Relaxed surfaces of CsBrNa8 (P4mm)

Miller indices refer to the conventional cell with roughly a = 4.1 Å, c = 22.3 Å. A slab's termination, or an adsorbate's site, needn't be the most stable one. Unless it was free, the lattice is the bulk crystal's, which may come from another functional.

A (001) slab (2 Br, 2 Cs and 16 Na atoms), relaxed in r2SCAN+rVV10 with the first 12 atoms held:
20
Lattice="5.8656 0 0 0 5.8656 0 0 0 38.8849" pbc="T T F"
Na 2.933 0 14.407
Na 0 2.933 14.407
Na 0 0 16.454
Na 2.933 2.933 16.454
Na 2.933 0 18.62
Na 0 2.933 18.62
Na 0 0 20.74
Na 2.933 2.933 20.74
Na 2.933 0 22.861
Na 0 2.933 22.861
Na 0 0 25.004
Na 2.933 2.933 25.004
Cs 0 0 8.668
Br 2.933 0 10.875
Br 0 2.933 10.875
Na 2.933 2.933 11.663
Na 0 0 12.331
Na 2.933 0 27.192
Na 0 2.933 27.192
Cs 2.933 2.933 30.557

A (001) slab (1 Br, 1 Cs and 8 Na atoms), relaxed in r2SCAN+rVV10 with the first 4 atoms held:
10
Lattice="4.1476 0 0 0 4.1476 0 0 0 35.3407" pbc="T T F"
Na 2.074 2.074 14.407
Na 0 0 16.454
Na 2.074 2.074 18.62
Na 0 0 20.74
Cs 0 0 8.072
Br 2.074 2.074 10.095
Na 0 0 12.085
Na 2.074 2.074 22.882
Na 0 0 25.027
Na 2.074 2.074 27.237
